Relaxed structures from a DFT study of an adlayer of atomic H on Rh(211)

They can include metastable forms and reference structures, such as a clean host or a free molecule. Learned potentials proposed many of the starting structures, and made any amorphous part.

A slab (H25Rh72), relaxed in rev-vdW-DF2 with the first 36 atoms held:
97
Lattice="10.4379 0 0 -2.0876 10.227 0 0 0 22.5" pbc="T T F"
Rh 9.394 0.852 6
Rh 7.307 2.557 6
Rh 5.219 4.261 6
Rh 3.131 5.966 6
Rh 1.044 7.67 6
Rh -1.044 9.375 6
Rh 3.479 0 6.778
Rh 1.392 1.704 6.778
Rh -0.696 3.409 6.778
Rh 7.654 5.114 6.778
Rh 5.567 6.818 6.778
Rh 3.479 8.523 6.778
Rh 5.915 0.852 7.556
Rh 3.827 2.557 7.556
Rh 1.74 4.261 7.556
Rh -0.348 5.966 7.556
Rh 8.002 7.67 7.556
Rh 5.915 9.375 7.556
Rh 0 0 8.334
Rh 8.35 1.704 8.334
Rh 6.263 3.409 8.334
Rh 4.175 5.114 8.334
Rh 2.088 6.818 8.334
Rh 0 8.523 8.334
Rh 2.436 0.852 9.112
Rh 0.348 2.557 9.112
Rh 8.698 4.261 9.112
Rh 6.611 5.966 9.112
Rh 4.523 7.67 9.112
Rh 2.436 9.375 9.112
Rh 6.959 0 9.89
Rh 4.871 1.704 9.89
Rh 2.783 3.409 9.89
Rh 0.696 5.114 9.89
Rh -1.392 6.818 9.89
Rh 6.959 8.523 9.89
Rh 9.382 0.838 10.638
Rh 7.293 2.54 10.644
Rh 5.213 4.249 10.631
Rh 3.125 5.962 10.626
Rh 1.037 7.66 10.637
Rh -1.051 9.364 10.633
Rh 1.377 1.685 11.424
Rh 9.724 3.39 11.418
Rh 7.641 5.096 11.423
Rh 5.556 6.807 11.416
Rh 3.469 8.51 11.43
Rh 1.38 10.21 11.425
Rh 5.916 0.852 12.233
Rh 3.84 2.562 12.202
Rh 1.744 4.275 12.177
Rh -0.343 5.972 12.192
Rh 8.008 7.671 12.191
Rh 5.911 9.376 12.218
Rh 6.246 3.387 13.04
Rh 4.154 5.082 13
Rh 2.079 6.801 13.049
Rh 8.333 10.207 13.042
Rh 8.336 1.683 13.051
Rh -0.011 8.513 13.057
Rh 2.454 0.882 13.758
Rh 0.359 2.574 13.762
Rh 8.709 4.269 13.757
Rh 6.597 5.947 13.761
Rh 4.516 7.656 13.757
Rh 2.448 9.399 13.751
H 9.728 1.248 14.159
H 7.631 2.951 14.156
H 5.416 4.69 14.184
H 3.505 6.244 14.182
H 1.375 8.072 14.155
H -0.704 9.78 14.155
Rh 2.744 3.44 14.463
Rh 6.958 8.452 14.539
Rh 0.678 5.093 14.568
Rh 9.018 6.774 14.56
Rh 4.824 1.736 14.726
Rh 4.87 10.175 14.72
H 8.009 1.242 14.77
H 5.926 2.983 14.778
H 1.699 6.384 14.772
H -0.382 8.055 14.766
H 7.996 9.73 14.756
H 1.623 1.998 14.946
H 3.717 0.305 14.982
H -0.461 3.692 14.974
H 7.875 5.379 14.968
H 5.801 7.095 14.971
H 3.701 8.796 14.978
H 4.051 3.021 15.561
H 1.991 4.556 15.596
H -0.182 6.173 15.643
H 8.171 7.862 15.647
H 6.185 9.554 15.647
H 6.131 1.129 15.67
H 4.734 1.681 16.289
H 4.835 10.111 16.287

A slab (H25Rh72), relaxed in rev-vdW-DF2 with the first 36 atoms held:
97
Lattice="10.4379 0 0 -2.0876 10.227 0 0 0 22.5" pbc="T T F"
Rh 9.394 0.852 6
Rh 7.307 2.557 6
Rh 5.219 4.261 6
Rh 3.131 5.966 6
Rh 1.044 7.67 6
Rh -1.044 9.375 6
Rh 3.479 0 6.778
Rh 1.392 1.704 6.778
Rh -0.696 3.409 6.778
Rh 7.654 5.114 6.778
Rh 5.567 6.818 6.778
Rh 3.479 8.523 6.778
Rh 5.915 0.852 7.556
Rh 3.827 2.557 7.556
Rh 1.74 4.261 7.556
Rh -0.348 5.966 7.556
Rh 8.002 7.67 7.556
Rh 5.915 9.375 7.556
Rh 0 0 8.334
Rh 8.35 1.704 8.334
Rh 6.263 3.409 8.334
Rh 4.175 5.114 8.334
Rh 2.088 6.818 8.334
Rh 0 8.523 8.334
Rh 2.436 0.852 9.112
Rh 0.348 2.557 9.112
Rh 8.698 4.261 9.112
Rh 6.611 5.966 9.112
Rh 4.523 7.67 9.112
Rh 2.436 9.375 9.112
Rh 6.959 0 9.89
Rh 4.871 1.704 9.89
Rh 2.783 3.409 9.89
Rh 0.696 5.114 9.89
Rh -1.392 6.818 9.89
Rh 6.959 8.523 9.89
Rh 9.389 0.845 10.634
Rh 7.298 2.546 10.635
Rh 5.211 4.245 10.636
Rh 3.117 5.955 10.636
Rh 1.035 7.659 10.635
Rh -1.05 9.368 10.634
Rh 1.377 1.686 11.426
Rh 9.728 3.392 11.427
Rh 7.644 5.088 11.427
Rh 5.534 6.777 11.397
Rh 3.456 8.507 11.427
Rh 1.378 10.21 11.427
Rh 5.92 0.862 12.2
Rh 3.833 2.564 12.196
Rh 1.745 4.269 12.196
Rh -0.339 5.973 12.2
Rh 8.047 7.677 12.193
Rh 5.913 9.42 12.193
H 6.246 7.65 12.892
Rh 6.249 3.394 13.048
Rh 4.153 5.086 13.049
Rh 2.076 6.801 13.048
Rh 8.337 1.69 13.054
Rh -0.011 8.507 13.054
Rh 8.341 10.216 13.056
Rh 2.447 0.865 13.76
Rh 0.359 2.57 13.76
Rh 8.711 4.275 13.764
Rh 6.625 5.962 13.81
Rh 4.517 7.683 13.81
Rh 2.447 9.39 13.764
H 9.723 1.255 14.168
H 7.635 2.964 14.165
H 5.536 4.662 14.175
H 3.461 6.356 14.175
H 1.378 8.073 14.165
H -0.714 9.778 14.168
Rh 4.845 1.68 14.57
Rh 2.757 3.376 14.572
Rh 0.678 5.083 14.57
Rh 9.04 6.79 14.587
Rh 6.942 8.502 14.625
Rh 4.845 10.215 14.587
H 7.972 1.258 14.79
H 5.882 2.955 14.777
H 3.797 4.65 14.777
H 1.719 6.354 14.777
H -0.362 8.062 14.79
H 7.982 9.775 14.793
H 3.706 0.282 14.977
H 1.616 1.979 14.976
H -0.465 3.687 14.977
H 7.89 5.382 14.994
H 5.781 7.081 15.033
H 3.695 8.807 14.994
H 3.999 2.771 15.648
H 1.916 4.472 15.648
H 6.089 1.084 15.653
H -0.155 6.182 15.653
H 8.206 7.896 15.665
H 6.096 9.619 15.665

A slab (H25Rh72), relaxed in rev-vdW-DF2 with the first 36 atoms held:
97
Lattice="10.4379 0 0 -2.0876 10.227 0 0 0 22.5" pbc="T T F"
Rh 9.394 0.852 6
Rh 7.307 2.557 6
Rh 5.219 4.261 6
Rh 3.131 5.966 6
Rh 1.044 7.67 6
Rh -1.044 9.375 6
Rh 3.479 0 6.778
Rh 1.392 1.704 6.778
Rh -0.696 3.409 6.778
Rh 7.654 5.114 6.778
Rh 5.567 6.818 6.778
Rh 3.479 8.522 6.778
Rh 5.915 0.852 7.556
Rh 3.827 2.557 7.556
Rh 1.74 4.261 7.556
Rh -0.348 5.966 7.556
Rh 8.002 7.67 7.556
Rh 5.915 9.375 7.556
Rh 0 0 8.334
Rh 8.35 1.704 8.334
Rh 6.263 3.409 8.334
Rh 4.175 5.114 8.334
Rh 2.088 6.818 8.334
Rh 0 8.522 8.334
Rh 2.436 0.852 9.112
Rh 0.348 2.557 9.112
Rh 8.698 4.261 9.112
Rh 6.611 5.966 9.112
Rh 4.523 7.67 9.112
Rh 2.436 9.375 9.112
Rh 6.959 0 9.89
Rh 4.871 1.704 9.89
Rh 2.783 3.409 9.89
Rh 0.696 5.114 9.89
Rh -1.392 6.818 9.89
Rh 6.959 8.522 9.89
Rh 9.384 0.84 10.627
Rh 7.291 2.542 10.64
Rh 5.205 4.247 10.639
Rh 3.116 5.949 10.64
Rh 1.037 7.659 10.636
Rh -1.049 9.364 10.63
Rh 1.38 1.686 11.417
Rh 9.726 3.393 11.414
Rh 7.638 5.095 11.419
Rh 5.55 6.801 11.425
Rh 3.469 8.509 11.428
Rh 1.384 10.212 11.425
Rh 5.92 0.855 12.239
Rh 3.836 2.56 12.213
Rh 1.73 4.258 12.199
Rh -0.344 5.972 12.195
Rh 8.015 7.677 12.184
Rh 5.925 9.392 12.204
Rh 10.411 0.017 13.011
Rh 8.368 1.683 13.011
Rh 6.246 3.388 13.045
Rh 4.159 5.099 13.05
Rh 2.079 6.805 13.06
Rh -0.011 8.508 13.05
Rh 2.433 0.865 13.741
Rh 0.315 2.526 13.738
Rh 4.545 7.7 13.749
Rh 8.705 4.255 13.751
Rh 6.628 5.98 13.753
Rh 2.456 9.398 13.753
H 7.634 2.917 14.129
H -0.744 9.774 14.13
H 5.54 4.671 14.154
H 3.465 6.386 14.161
H 1.376 8.077 14.16
Rh 2.708 3.392 14.54
Rh 6.99 8.496 14.525
Rh 0.655 5.074 14.561
Rh 9.029 6.782 14.562
H 8.215 1.202 14.71
Rh 4.83 1.707 14.717
H 7.926 9.897 14.708
Rh 4.926 10.222 14.695
H 5.878 3.004 14.77
H 3.754 4.665 14.757
H 1.701 6.35 14.767
H -0.369 8.061 14.767
H 3.712 0.281 14.971
H 1.602 1.977 14.957
H -0.481 3.672 14.961
H 7.882 5.388 14.962
H 5.843 7.123 14.958
H 3.737 8.862 14.973
H 6.196 1.195 15.631
H 3.939 2.853 15.65
H -0.185 6.157 15.646
H 8.209 7.907 15.632
H 1.884 4.457 15.652
H 6.143 9.486 15.68
H 7.009 0 16.267
H 4.774 1.647 16.283

A slab (Rh72), relaxed in rev-vdW-DF2 with the first 36 atoms held:
72
Lattice="10.4379 0 0 -2.0876 10.227 0 0 0 22.5" pbc="T T F"
Rh 9.394 0.852 6
Rh 7.307 2.557 6
Rh 5.219 4.261 6
Rh 3.131 5.966 6
Rh 1.044 7.67 6
Rh -1.044 9.375 6
Rh 3.479 0 6.778
Rh 1.392 1.704 6.778
Rh -0.696 3.409 6.778
Rh 7.654 5.114 6.778
Rh 5.567 6.818 6.778
Rh 3.479 8.523 6.778
Rh 5.915 0.852 7.556
Rh 3.827 2.557 7.556
Rh 1.74 4.261 7.556
Rh -0.348 5.966 7.556
Rh 8.002 7.67 7.556
Rh 5.915 9.375 7.556
Rh 0 0 8.334
Rh 8.35 1.704 8.334
Rh 6.263 3.409 8.334
Rh 4.175 5.114 8.334
Rh 2.088 6.818 8.334
Rh 0 8.523 8.334
Rh 2.436 0.852 9.112
Rh 0.348 2.557 9.112
Rh 8.698 4.261 9.112
Rh 6.611 5.966 9.112
Rh 4.523 7.67 9.112
Rh 2.436 9.375 9.112
Rh 6.959 0 9.89
Rh 4.871 1.704 9.89
Rh 2.783 3.409 9.89
Rh 0.696 5.114 9.89
Rh -1.392 6.818 9.89
Rh 6.959 8.523 9.89
Rh 9.383 0.838 10.656
Rh 7.295 2.543 10.656
Rh 5.208 4.247 10.656
Rh 3.12 5.952 10.656
Rh 1.032 7.656 10.656
Rh -1.055 9.361 10.656
Rh 1.372 1.68 11.393
Rh 9.722 3.385 11.393
Rh 7.634 5.089 11.393
Rh 5.547 6.794 11.393
Rh 3.459 8.498 11.393
Rh 1.372 10.203 11.393
Rh 5.912 0.849 12.176
Rh 3.825 2.554 12.175
Rh 1.737 4.258 12.176
Rh -0.35 5.962 12.176
Rh 8 7.667 12.176
Rh 5.912 9.372 12.176
Rh 8.348 1.702 13.041
Rh 6.26 3.406 13.041
Rh 4.173 5.111 13.041
Rh 2.085 6.815 13.04
Rh -0.002 8.52 13.041
Rh 8.348 10.224 13.041
Rh 2.426 0.84 13.692
Rh 0.338 2.545 13.692
Rh 8.689 4.25 13.692
Rh 6.601 5.955 13.692
Rh 4.514 7.659 13.692
Rh 2.426 9.363 13.692
Rh 4.833 1.658 14.412
Rh 2.746 3.363 14.412
Rh 0.659 5.068 14.413
Rh 9.009 6.772 14.413
Rh 6.921 8.477 14.413
Rh 4.834 10.182 14.413
